Relaxed crystal structures

SrZrO3 (Pm-3m), relaxed in HSE06:
{"group": "Pm-3m", "cell": {"a": 4.137}, "sites": [["Sr", "1a", 0, 0, 0], ["Zr", "1b", 0.5, 0.5, 0.5], ["O", "3c", 0, 0.5, 0.5]]}

Sr3WO6 (Fm-3m), relaxed in HSE06:
{"group": "Fm-3m", "cell": {"a": 8.486}, "sites": [["W", "4a", 0, 0, 0], ["Sr", "4b", 0.5, 0.5, 0.5], ["Sr", "8c", 0.25, 0.25, 0.25], ["O", "24e", 0.2245, 0, 0]]}

Ra3SnO4(O2) (Pmmm), relaxed in HSE06:
{"group": "Pmmm", "cell": {"a": 4.364, "b": 4.366, "c": 9.484}, "sites": [["Sn", "1a", 0, 0, 0], ["O", "1b", 0.5, 0, 0], ["O", "1e", 0, 0.5, 0], ["O", "2q", 0, 0, 0.2124], ["Ra", "2t", 0.5, 0.5, 0.2022], ["Ra", "1c", 0, 0, 0.5], ["O", "2l", 0.3348, 0.5, 0.5]]}

Ra3SnO4(O2) (Cmmm), relaxed in HSE06:
{"group": "Cmmm", "cell": {"a": 5.865, "b": 6.332, "c": 9.553}, "sites": [["Ra", "2a", 0, 0, 0], ["Ra", "4l", 0, 0.5, 0.2965], ["Sn", "2d", 0, 0, 0.5], ["O", "4f", 0.25, 0.25, 0.5], ["O", "4i", 0, 0.3875, 0], ["O", "4k", 0, 0, 0.2877]]}

Ba3SnO4(O2) (Cmmm), relaxed in HSE06:
{"group": "Cmmm", "cell": {"a": 5.756, "b": 6.217, "c": 9.294}, "sites": [["Ba", "2a", 0, 0, 0], ["Ba", "4l", 0, 0.5, 0.2941], ["Sn", "2d", 0, 0, 0.5], ["O", "4f", 0.25, 0.25, 0.5], ["O", "4i", 0, 0.3857, 0], ["O", "4k", 0, 0, 0.2815]]}
